Relaxed structures from a DFT study of these cases:
- bis(ethylcyclopentadienyl)ruthenium adsorbed on a full inhibitor layer of pivalic acid (bound by tBuCOOH → C5H9O2* + ½ H2; 3.4 per nm²) on bare Cu(111)
- the reaction Ru(EtCp)2 → C14H17Ru* + H* (by C-H scission; Ru(EtCp)2 = bis(ethylcyclopentadienyl)ruthenium) at a full inhibitor layer of pivalic acid (bound by tBuCOOH → C5H9O2* + ½ H2; 3.4 per nm²) on bare Cu(111)
- bis(ethylcyclopentadienyl)ruthenium adsorbed on a full inhibitor layer of pivalic acid (bound by tBuCOOH → C5H9O2* + ½ H2; 3.4 per nm²), less one molecule per cell, on bare Cu(111)
- the reaction Ru(EtCp)2 → C14H17Ru* + H* (by C-H scission; Ru(EtCp)2 = bis(ethylcyclopentadienyl)ruthenium) at a full inhibitor layer of pivalic acid (bound by tBuCOOH → C5H9O2* + ½ H2; 3.4 per nm²), less one molecule per cell, on bare Cu(111)

They can include metastable forms and reference structures, such as a clean host or a free molecule. Learned potentials proposed many of the starting structures, and made any amorphous part.

A slab (C34Cu108H54O8Ru), relaxed in r2SCAN+rVV10 with the first 54 atoms held:
205
Lattice="13.0813 0 0 -6.5407 11.3288 0 0 0 30" pbc="T T F"
Cu 2.907 0 6
Cu 7.267 0 6
Cu 11.628 0 6
Cu 0.727 1.259 6
Cu 5.087 1.259 6
Cu 9.448 1.259 6
Cu -1.454 2.518 6
Cu 2.907 2.518 6
Cu 7.267 2.518 6
Cu 0.727 3.776 6
Cu 5.087 3.776 6
Cu 9.448 3.776 6
Cu -1.454 5.035 6
Cu 2.907 5.035 6
Cu 7.267 5.035 6
Cu -3.634 6.294 6
Cu 0.727 6.294 6
Cu 5.087 6.294 6
Cu -1.454 7.553 6
Cu 2.907 7.553 6
Cu 7.267 7.553 6
Cu -3.634 8.811 6
Cu 0.727 8.811 6
Cu 5.087 8.811 6
Cu -5.814 10.07 6
Cu -1.453 10.07 6
Cu 2.907 10.07 6
Cu 1.454 0 8.056
Cu 5.814 0 8.056
Cu 10.174 0 8.056
Cu -0.727 1.259 8.056
Cu 3.634 1.259 8.056
Cu 7.994 1.259 8.056
Cu 1.454 2.518 8.056
Cu 5.814 2.518 8.056
Cu 10.174 2.518 8.056
Cu -0.727 3.776 8.056
Cu 3.634 3.776 8.056
Cu 7.994 3.776 8.056
Cu -2.907 5.035 8.056
Cu 1.454 5.035 8.056
Cu 5.814 5.035 8.056
Cu -0.727 6.294 8.056
Cu 3.634 6.294 8.056
Cu 7.994 6.294 8.056
Cu -2.907 7.553 8.056
Cu 1.454 7.553 8.056
Cu 5.814 7.553 8.056
Cu -5.087 8.811 8.056
Cu -0.727 8.811 8.056
Cu 3.634 8.811 8.056
Cu -2.907 10.07 8.056
Cu 1.454 10.07 8.056
Cu 5.814 10.07 8.056
Cu 0.013 0.018 10.122
Cu 4.373 0.002 10.149
Cu 6.516 1.244 10.097
Cu 2.166 1.265 10.136
Cu 10.9 1.25 10.072
Cu 8.701 2.495 10.085
Cu 6.507 3.745 10.117
Cu 10.902 3.771 10.096
Cu -0.018 5.003 10.138
Cu 4.357 5.002 10.116
Cu 8.714 5.014 10.074
Cu -2.175 6.276 10.13
Cu 2.166 6.269 10.075
Cu 6.529 6.277 10.082
Cu -0.023 7.529 10.082
Cu 4.363 7.543 10.085
Cu 8.716 7.541 10.071
Cu -2.176 8.801 10.117
Cu 2.186 8.796 10.056
Cu 6.529 8.805 10.094
Cu -4.367 10.067 10.074
Cu -0.027 10.057 10.085
Cu 4.37 10.054 10.082
Cu 2.174 11.316 10.072
Cu 0.015 2.508 10.173
Cu 4.334 2.508 10.179
Cu 2.157 3.745 10.165
Cu 0.785 8.791 12.02
Cu 9.454 1.219 12.116
Cu 7.302 2.471 12.113
Cu 11.575 2.46 12.101
Cu 9.401 3.735 12.094
Cu 7.261 5.03 12.088
Cu 2.892 5.063 12.109
Cu 0.744 6.297 12.096
Cu 5.083 6.318 12.112
Cu 9.385 6.277 12.084
Cu 2.907 7.54 12.086
Cu 7.244 7.533 12.106
Cu -3.677 8.793 12.085
Cu 2.913 10.048 12.091
Cu 7.254 10.027 12.109
Cu -3.641 11.273 12.081
Cu 0.775 11.284 12.075
Cu 5.053 11.303 12.102
Cu 5.113 1.258 12.22
Cu 2.877 2.497 12.247
Cu 5.057 3.837 12.231
Cu -1.533 4.992 12.192
Cu -1.489 7.523 12.153
Cu 5.077 8.81 12.162
Cu -1.465 10.058 12.197
Cu 0.679 1.203 12.282
Cu 0.692 3.799 12.262
O 6.162 1.708 13.985
O -0.806 7.614 14.015
O -0.8 9.852 14.075
O 2.907 2.086 14.186
O 5.385 3.791 14.22
O 0.474 4.028 14.225
O -1.635 4.781 14.155
O 0.982 0.94 14.259
H 9.136 6.426 14.403
H -3.713 8.183 14.411
C -0.454 8.719 14.521
H 2.185 9.311 14.518
C 6.049 2.806 14.63
H 8.641 3.463 14.623
H 3.612 7.297 14.641
H 4.359 9.924 14.656
C 2.07 1.343 14.768
C -0.628 4.324 14.767
C 4.594 7.689 14.863
C 4.987 9.069 14.858
H 7.653 4.873 15.029
H 1.507 6.908 14.998
C -3.787 7.297 15.053
H -2.538 10.887 15.083
C 5.732 6.91 15.24
C 6.359 9.128 15.246
H -4.123 10.113 15.161
H 1.263 10.651 15.199
H 5.743 5.833 15.289
H 6.936 10.036 15.301
C 8.044 3.931 15.414
C 1.642 9.654 15.407
H -2.817 7.161 15.529
C 6.827 7.799 15.511
H 8.204 1.287 15.61
H -0.827 1.855 15.667
H 10.652 2.614 15.7
C 0.497 8.691 15.716
C -3.415 10.73 15.712
C 6.914 3.003 15.885
C 1.031 7.28 15.911
C 2.498 0.744 16.119
H 4.446 1.654 16.132
H 0.22 6.595 16.141
C 8.174 7.45 16.072
C -1.459 2.568 16.2
C -0.808 3.966 16.248
H 2.353 9.688 16.236
H 8.705 4.139 16.256
C 7.536 1.7 16.367
H 1.224 3.253 16.431
H -2.654 5.09 16.393
H 0.482 0.046 16.625
H 6.775 0.953 16.597
H -3.102 10.183 16.606
H 5.482 4.462 16.684
H 8.081 6.532 16.658
H 1.769 7.253 16.715
C 3.576 1.589 16.781
H -4.632 8.238 16.78
H -0.669 10.168 16.802
Ru 5.211 8.244 16.886
H 3.233 2.603 16.992
C 6.153 3.678 17.033
C 0.535 3.901 16.965
C -1.752 4.923 16.973
H 0.998 4.885 17.035
C -0.273 9.163 16.955
C 1.347 0.505 17.096
H 11.467 2.208 17.22
H -1.287 5.892 17.161
H -1.108 8.493 17.179
H 8.121 1.889 17.272
H 1.022 1.431 17.565
H 5.566 2.954 17.595
H 3.878 1.122 17.724
H 6.874 4.127 17.722
H 3.562 11.191 17.683
H 0.39 9.18 17.823
H -2.026 4.496 17.942
H -4.845 11.165 17.888
H 0.393 3.521 17.981
H 11.751 0.2 18.171
H 2.598 8.594 18.22
C 3.652 8.474 18.418
C 4.595 9.542 18.543
C 4.3 11.003 18.47
H 3.888 6.251 18.581
C 4.331 7.235 18.615
C 5.864 8.947 18.842
C 5.704 7.53 18.881
H 6.783 9.49 19.004
H 6.481 6.807 19.079
H 10.132 1.308 19.717
C 10.329 0.237 19.798
H 2.862 11.072 20.1
H 11.062 0.085 20.593

A slab (C20Cu108H36O8), relaxed in r2SCAN+rVV10 with the first 54 atoms held:
172
Lattice="13.0813 0 0 -6.5407 11.3288 0 0 0 25" pbc="T T F"
Cu 2.907 0 6
Cu 7.267 0 6
Cu 11.628 0 6
Cu 0.727 1.259 6
Cu 5.087 1.259 6
Cu 9.448 1.259 6
Cu -1.454 2.518 6
Cu 2.907 2.518 6
Cu 7.267 2.518 6
Cu 0.727 3.776 6
Cu 5.087 3.776 6
Cu 9.448 3.776 6
Cu -1.454 5.035 6
Cu 2.907 5.035 6
Cu 7.267 5.035 6
Cu -3.634 6.294 6
Cu 0.727 6.294 6
Cu 5.087 6.294 6
Cu -1.454 7.553 6
Cu 2.907 7.553 6
Cu 7.267 7.553 6
Cu -3.634 8.811 6
Cu 0.727 8.811 6
Cu 5.087 8.811 6
Cu -5.814 10.07 6
Cu -1.453 10.07 6
Cu 2.907 10.07 6
Cu 1.454 0 8.056
Cu 5.814 0 8.056
Cu 10.174 0 8.056
Cu -0.727 1.259 8.056
Cu 3.634 1.259 8.056
Cu 7.994 1.259 8.056
Cu 1.454 2.518 8.056
Cu 5.814 2.518 8.056
Cu 10.174 2.518 8.056
Cu -0.727 3.776 8.056
Cu 3.634 3.776 8.056
Cu 7.994 3.776 8.056
Cu -2.907 5.035 8.056
Cu 1.454 5.035 8.056
Cu 5.814 5.035 8.056
Cu -0.727 6.294 8.056
Cu 3.634 6.294 8.056
Cu 7.994 6.294 8.056
Cu -2.907 7.553 8.056
Cu 1.454 7.553 8.056
Cu 5.814 7.553 8.056
Cu -5.087 8.811 8.056
Cu -0.727 8.811 8.056
Cu 3.634 8.811 8.056
Cu -2.907 10.07 8.056
Cu 1.454 10.07 8.056
Cu 5.814 10.07 8.056
Cu 0 0.003 10.103
Cu 2.16 1.25 10.122
Cu 6.532 1.243 10.103
Cu 10.897 1.247 10.075
Cu 0.005 2.512 10.145
Cu 4.337 2.498 10.145
Cu 8.698 2.498 10.102
Cu 6.513 3.746 10.125
Cu 10.896 3.779 10.09
Cu -0.019 5.009 10.131
Cu 4.354 5.01 10.098
Cu 8.714 5.02 10.08
Cu -2.177 6.287 10.146
Cu 2.165 6.276 10.079
Cu 6.529 6.278 10.085
Cu -0.03 7.534 10.099
Cu 4.356 7.537 10.077
Cu 8.713 7.544 10.08
Cu -2.177 8.801 10.133
Cu 2.185 8.795 10.069
Cu 6.534 8.797 10.079
Cu 4.366 10.05 10.078
Cu -4.356 10.076 10.099
Cu -0.018 10.056 10.085
Cu -2.165 11.327 10.15
Cu 2.181 11.308 10.081
Cu 2.158 3.742 10.163
Cu 0.795 8.784 12.041
Cu 9.454 1.218 12.124
Cu 11.555 2.473 12.083
Cu 9.4 3.756 12.103
Cu 7.252 5.04 12.102
Cu 2.877 5.06 12.107
Cu 0.739 6.299 12.099
Cu 5.078 6.321 12.112
Cu 9.379 6.29 12.109
Cu 2.92 7.536 12.12
Cu 7.239 7.538 12.132
Cu -3.68 8.785 12.11
Cu 5.08 8.793 12.131
Cu 2.93 10.03 12.126
Cu 7.237 10.019 12.097
Cu -3.615 11.278 12.118
Cu 0.795 11.275 12.085
Cu 5.038 11.283 12.109
Cu 0.627 1.223 12.191
Cu 5.164 1.268 12.186
Cu 2.864 2.473 12.208
Cu 7.312 2.487 12.167
Cu 0.704 3.789 12.242
Cu 5.013 3.831 12.167
Cu -1.519 5.006 12.179
Cu -1.492 7.53 12.218
Cu -1.437 10.053 12.185
O 2.966 1.15 13.899
O 6.227 1.88 13.952
O -0.642 9.912 14.024
O -1.606 4.726 14.115
O -0.865 7.685 14.108
O 0.772 0.836 14.165
O 5.057 3.772 14.153
O 0.474 3.894 14.202
C -0.395 8.775 14.541
C 1.951 0.734 14.575
C 5.864 2.923 14.605
C -0.631 4.203 14.731
H 2.265 9.609 14.814
H -2.932 9.957 14.828
H 8.334 3.955 14.896
H -4.614 9.381 14.88
H 1.812 7.157 15.019
H 7.109 5.208 15.187
C -3.833 9.902 15.442
H 12.002 1.734 15.539
H 1.148 10.798 15.494
H 10.474 2.635 15.602
C 7.586 4.32 15.61
C 1.592 9.818 15.653
H 8.002 1.638 15.828
C 0.518 8.735 15.768
C 6.541 3.235 15.938
H 0.431 6.57 15.943
C 1.175 7.362 15.887
C -4.302 11.306 15.87
H 4.257 0.754 16.028
C 11.436 2.481 16.098
C -0.872 3.813 16.19
H 6.723 10.679 16.169
H -2.65 5.045 16.342
H -3.607 9.313 16.335
H 1.079 2.896 16.396
C 7.243 2.013 16.515
H 8.105 4.604 16.528
H 5.01 4.669 16.502
C 3.358 0.675 16.642
H 2.192 9.839 16.567
H 6.537 1.204 16.714
C -5.558 11.167 16.726
H 1.8 7.328 16.783
H 3.052 1.679 16.943
C 0.451 3.612 16.923
C 5.524 3.807 16.927
C -1.738 4.849 16.904
H -0.842 9.999 16.904
H 1.007 4.548 16.998
H -1.208 5.795 17.031
C -0.379 9.013 16.985
H 0.618 0.807 17.065
H 11.248 2.097 17.105
H -1.168 8.264 17.07
H 4.778 3.06 17.201
H 3.594 0.106 17.545
H 7.731 2.281 17.456
H -5.326 10.562 17.605
H 6.043 4.119 17.837
H 0.261 3.244 17.935
H -2.005 4.477 17.897
H 0.224 8.987 17.896

A slab (C34Cu108H54O8Ru), relaxed in r2SCAN+rVV10 with the first 54 atoms held:
205
Lattice="13.0813 0 0 -6.5407 11.3288 0 0 0 30" pbc="T T F"
Cu 2.907 0 6
Cu 7.267 0 6
Cu 11.628 0 6
Cu 0.727 1.259 6
Cu 5.087 1.259 6
Cu 9.448 1.259 6
Cu -1.454 2.518 6
Cu 2.907 2.518 6
Cu 7.267 2.518 6
Cu 0.727 3.776 6
Cu 5.087 3.776 6
Cu 9.448 3.776 6
Cu -1.454 5.035 6
Cu 2.907 5.035 6
Cu 7.267 5.035 6
Cu -3.634 6.294 6
Cu 0.727 6.294 6
Cu 5.087 6.294 6
Cu -1.454 7.553 6
Cu 2.907 7.553 6
Cu 7.267 7.553 6
Cu -3.634 8.811 6
Cu 0.727 8.811 6
Cu 5.087 8.811 6
Cu -5.814 10.07 6
Cu -1.453 10.07 6
Cu 2.907 10.07 6
Cu 1.454 0 8.056
Cu 5.814 0 8.056
Cu 10.174 0 8.056
Cu -0.727 1.259 8.056
Cu 3.634 1.259 8.056
Cu 7.994 1.259 8.056
Cu 1.454 2.518 8.056
Cu 5.814 2.518 8.056
Cu 10.174 2.518 8.056
Cu -0.727 3.776 8.056
Cu 3.634 3.776 8.056
Cu 7.994 3.776 8.056
Cu -2.907 5.035 8.056
Cu 1.454 5.035 8.056
Cu 5.814 5.035 8.056
Cu -0.727 6.294 8.056
Cu 3.634 6.294 8.056
Cu 7.994 6.294 8.056
Cu -2.907 7.553 8.056
Cu 1.454 7.553 8.056
Cu 5.814 7.553 8.056
Cu -5.087 8.811 8.056
Cu -0.727 8.811 8.056
Cu 3.634 8.811 8.056
Cu -2.907 10.07 8.056
Cu 1.454 10.07 8.056
Cu 5.814 10.07 8.056
Cu 0.004 0.003 10.094
Cu 2.171 1.256 10.122
Cu 10.911 1.272 10.112
Cu 8.69 2.499 10.109
Cu 6.517 3.742 10.135
Cu 10.89 3.749 10.083
Cu -0.006 4.999 10.102
Cu 4.373 4.995 10.117
Cu 8.708 5.018 10.074
Cu -2.192 6.275 10.077
Cu 2.179 6.265 10.07
Cu 6.53 6.281 10.077
Cu -0.014 7.541 10.073
Cu 4.356 7.534 10.077
Cu 8.711 7.55 10.072
Cu -2.179 8.824 10.118
Cu 2.171 8.802 10.077
Cu 6.527 8.801 10.081
Cu -4.369 10.064 10.08
Cu -0.02 10.077 10.13
Cu 4.354 10.058 10.076
Cu -2.175 11.31 10.113
Cu 2.154 11.31 10.109
Cu 6.554 1.246 10.154
Cu -0.002 2.51 10.163
Cu 4.338 2.516 10.165
Cu 2.167 3.736 10.153
Cu 5.081 1.21 12.103
Cu 9.462 1.231 12.095
Cu 9.387 3.785 12.08
Cu -1.528 5.048 12.073
Cu 2.92 5.046 12.094
Cu 7.262 5.077 12.081
Cu 0.725 6.298 12.071
Cu 5.087 6.307 12.111
Cu 9.403 6.304 12.096
Cu -1.472 7.515 12.088
Cu 2.917 7.535 12.085
Cu 7.248 7.544 12.13
Cu -3.673 8.775 12.116
Cu 0.735 8.757 12.076
Cu 5.079 8.79 12.121
Cu 2.922 10.026 12.107
Cu 7.256 10.016 12.1
Cu -3.639 11.257 12.091
Cu 5.049 11.294 12.089
Cu 0.681 1.19 12.161
Cu 7.265 2.496 12.229
Cu 11.585 2.517 12.213
Cu 0.754 3.804 12.212
Cu 0.761 11.274 12.233
Cu 2.9 2.454 12.261
Cu 5.075 3.778 12.268
Cu -1.466 10.007 12.261
O -1.638 3.811 13.884
O 0.629 1.203 14.101
H 2.276 7.465 14.069
O 2.675 2.115 14.203
O 7.366 2.92 14.159
O 5.377 3.947 14.242
O 0.52 4.297 14.183
O -1.193 9.945 14.233
O 0.753 11.062 14.206
H 5.47 9.844 14.253
H -2.138 6.606 14.418
C -0.679 4.356 14.549
C 1.62 1.666 14.737
H -0.429 7.039 14.686
C 6.48 3.6 14.754
C -0.246 10.568 14.799
H 8.087 5.61 15.025
C 2.462 7.332 15.131
H 4.018 5.74 15.185
C -1.326 6.628 15.156
C 5.289 9.801 15.321
H 6.458 6.187 15.409
H 4.509 0.853 15.522
H 9.919 4.71 15.639
H 3.626 11.27 15.593
C -1.075 5.227 15.745
C 3.374 6.42 15.725
C 7.302 5.605 15.787
H 6.017 1.677 15.876
H -1.631 7.306 15.955
H 6.807 8.317 16.016
H 0.99 8.743 15.991
C 4.322 10.57 16.032
H 8.721 3.063 16.133
C 6.842 4.174 16.135
C 5.348 0.894 16.216
C 1.768 8.021 16.16
H -3.593 11.265 16.216
H -0.524 0.958 16.348
C 1.537 1.615 16.26
H -0.342 2.705 16.343
H 0.986 5.513 16.344
C 6.003 8.996 16.254
C -0.419 10.897 16.286
H 8.029 0.565 16.44
C -2.364 4.735 16.373
Ru 3.884 8.465 16.354
H -5.287 10.795 16.383
H 2.127 3.683 16.526
H -2.168 9.62 16.494
H 3.464 2.557 16.552
H 4.753 4.581 16.569
C 1.999 0.207 16.672
C 0.088 1.778 16.712
H 7.691 6.094 16.685
C 7.943 3.375 16.824
H 10.831 3.733 16.789
C 0.021 5.317 16.796
C 2.433 2.693 16.86
C -1.249 9.853 17.031
C 0.9 11.172 17.003
C 5.65 4.259 17.082
C 3.227 6.543 17.143
H 1.508 10.282 17.135
H 4.973 1.147 17.209
H -2.654 5.41 17.183
H -0.694 8.925 17.174
H 7.523 2.484 17.285
H 0.084 4.404 17.386
C 2.233 7.535 17.425
C 4.46 10.254 17.42
H 5.447 3.296 17.548
H -0.218 6.135 17.478
H 8.389 3.976 17.619
C 5.496 9.271 17.566
H 2.121 0.171 17.757
H 0.043 1.789 17.806
H 5.877 4.973 17.879
H 3.76 5.976 17.888
H 7.226 0.262 17.991
H 2.38 2.657 17.953
H -1.51 10.24 18.019
H 3.88 10.677 18.228
H 6.238 7.638 18.703
H -5.004 9.328 18.651
H 0.618 7.686 18.795
C 1.695 7.895 18.781
C 6.009 8.698 18.849
H 1.783 8.972 18.945
C 7.254 9.423 19.361
H -6.025 10.489 19.496
H 5.219 8.749 19.603
H 2.212 6.058 19.808
C 2.359 7.135 19.921
H 3.434 7.324 19.951
H 7.579 9.011 20.319
H 1.939 7.433 20.883

A slab (C34Cu108H54O8Ru), relaxed in r2SCAN+rVV10 with the first 54 atoms held:
205
Lattice="13.0813 0 0 -6.5407 11.3288 0 0 0 30" pbc="T T F"
Cu 2.907 0 6
Cu 7.267 0 6
Cu 11.628 0 6
Cu 0.727 1.259 6
Cu 5.087 1.259 6
Cu 9.448 1.259 6
Cu -1.454 2.518 6
Cu 2.907 2.518 6
Cu 7.267 2.518 6
Cu 0.727 3.776 6
Cu 5.087 3.776 6
Cu 9.448 3.776 6
Cu -1.454 5.035 6
Cu 2.907 5.035 6
Cu 7.267 5.035 6
Cu -3.634 6.294 6
Cu 0.727 6.294 6
Cu 5.087 6.294 6
Cu -1.454 7.553 6
Cu 2.907 7.553 6
Cu 7.267 7.553 6
Cu -3.634 8.811 6
Cu 0.727 8.811 6
Cu 5.087 8.811 6
Cu -5.814 10.07 6
Cu -1.453 10.07 6
Cu 2.907 10.07 6
Cu 1.454 0 8.056
Cu 5.814 0 8.056
Cu 10.174 0 8.056
Cu -0.727 1.259 8.056
Cu 3.634 1.259 8.056
Cu 7.994 1.259 8.056
Cu 1.454 2.518 8.056
Cu 5.814 2.518 8.056
Cu 10.174 2.518 8.056
Cu -0.727 3.776 8.056
Cu 3.634 3.776 8.056
Cu 7.994 3.776 8.056
Cu -2.907 5.035 8.056
Cu 1.454 5.035 8.056
Cu 5.814 5.035 8.056
Cu -0.727 6.294 8.056
Cu 3.634 6.294 8.056
Cu 7.994 6.294 8.056
Cu -2.907 7.553 8.056
Cu 1.454 7.553 8.056
Cu 5.814 7.553 8.056
Cu -5.087 8.811 8.056
Cu -0.727 8.811 8.056
Cu 3.634 8.811 8.056
Cu -2.907 10.07 8.056
Cu 1.454 10.07 8.056
Cu 5.814 10.07 8.056
Cu -2.191 6.285 10.05
Cu 2.165 1.261 10.102
Cu 6.546 1.259 10.098
Cu 4.353 2.517 10.129
Cu 2.167 3.746 10.125
Cu 6.533 3.74 10.128
Cu 10.894 3.735 10.084
Cu 0.005 5.009 10.082
Cu 4.37 4.995 10.089
Cu 8.716 5.008 10.061
Cu 2.178 6.279 10.069
Cu 6.539 6.289 10.073
Cu 0.004 7.555 10.109
Cu 4.354 7.562 10.084
Cu 8.702 7.551 10.072
Cu -2.192 8.813 10.085
Cu 6.518 8.808 10.057
Cu -0.024 10.035 10.129
Cu -4.389 10.065 10.08
Cu 4.362 10.063 10.114
Cu -2.174 11.309 10.099
Cu 2.199 11.312 10.107
Cu 13.052 0.005 10.179
Cu 10.915 1.26 10.152
Cu -0.006 2.508 10.171
Cu 8.703 2.468 10.163
Cu 2.147 8.823 10.151
Cu -1.506 5.064 12.012
Cu 5.088 6.282 12.05
Cu 0.721 11.296 12.049
Cu 5.097 1.212 12.088
Cu 9.407 3.789 12.087
Cu 2.923 5.063 12.076
Cu 7.287 5.066 12.068
Cu 0.732 6.296 12.088
Cu 9.416 6.291 12.071
Cu -1.486 7.519 12.058
Cu 2.905 7.522 12.097
Cu 7.266 7.54 12.143
Cu -3.663 8.779 12.087
Cu 7.259 10.03 12.143
Cu -3.65 11.286 12.057
Cu 0.723 1.22 12.199
Cu 9.476 1.24 12.226
Cu 2.943 2.506 12.159
Cu -1.466 2.566 12.234
Cu 0.756 3.81 12.176
Cu 5.105 3.793 12.215
Cu 5.106 8.785 12.179
Cu -1.5 10.038 12.197
Cu 2.926 9.987 12.182
Cu 7.267 2.47 12.258
Cu 0.705 8.77 12.315
Cu 5.003 11.295 12.281
H 6.627 8.788 13.094
C 10.33 0.242 13.937
H 4.771 7.36 14.034
O 1 1.325 14.142
O 2.965 2.397 14.115
O -1.554 3.494 14.072
O 0.507 4.371 14.099
O -1.709 9.63 14.139
H 1.626 10.884 14.149
O 7.117 2.655 14.245
O 5.425 4.122 14.154
H -1.412 6.849 14.313
O 0.382 8.858 14.343
H -2.8 5.755 14.445
C -0.664 4.256 14.561
C 2.539 11.24 14.611
C 2.003 1.85 14.709
C 6.397 3.571 14.743
C -0.686 9.327 14.823
H 12.259 0.887 14.881
C 11.225 0.612 15.022
H 8.63 4.825 15.013
H 7.331 6.033 15.031
C -1.999 6.236 15.007
C 4.655 7.811 15.013
H 6.703 8.604 15.449
H 2.506 7.394 15.46
Ru 4.045 9.896 15.483
C 7.84 5.266 15.623
H 0.485 6.681 15.614
H 4.803 0.222 15.697
C -1.093 5.2 15.691
H -2.452 6.901 15.741
H 6.547 0.367 15.755
C 3.457 7.794 15.779
C 5.682 8.445 15.769
C 9.201 0.168 15.997
H -3.72 11.037 15.959
C 6.857 4.176 16.078
C 2.058 1.731 16.23
H 5.087 5.427 16.244
H -5.455 11.127 16.233
C 10.527 0.597 16.274
H 4.209 2.086 16.328
H 10.453 3.799 16.323
C 0.095 5.932 16.302
H -2.89 9.205 16.339
C -0.762 9.713 16.312
C -0.855 11.249 16.255
H -0.088 2.028 16.359
H 8.416 2.693 16.371
C 2.047 0.227 16.524
H 8.297 5.744 16.493
H 1.377 9.443 16.53
H 3.214 3.507 16.56
H 0.916 5.267 16.568
H 8.422 0.068 16.73
H 0.876 3.453 16.745
C 0.821 2.373 16.842
C 3.286 2.441 16.777
C -1.895 4.471 16.767
C 7.599 3.15 16.929
C 5.732 4.821 16.879
C 3.759 8.397 17.036
C 5.139 8.79 17.043
C -2.019 9.153 16.99
C 0.469 9.294 17.104
H -0.238 6.433 17.212
H 5.622 0.322 17.27
H 6.925 2.355 17.257
H -1.868 8.115 17.289
H -1.235 3.9 17.418
H 5.125 4.07 17.382
H -2.421 5.202 17.387
H 0.427 8.245 17.385
H 2.216 0.048 17.59
C 10.995 0.977 17.647
H 6.166 5.467 17.645
H 11.133 2.058 17.682
H 11.98 0.547 17.833
H 8.006 3.639 17.819
H 0.765 2.13 17.907
H 3.343 2.308 17.862
H 3.072 8.53 17.859
H -2.228 9.728 17.896
H 6.643 10.038 17.882
H 0.529 9.881 18.027
H 7.357 7.666 18.227
C 5.917 9.291 18.213
H 9.089 1.138 18.677
H 3.243 10.846 18.718
C 10.026 0.581 18.756
C 6.66 8.151 18.914
H 5.249 9.784 18.923
H 5.962 7.391 19.273
H 10.457 0.799 19.734
H 7.228 8.525 19.768
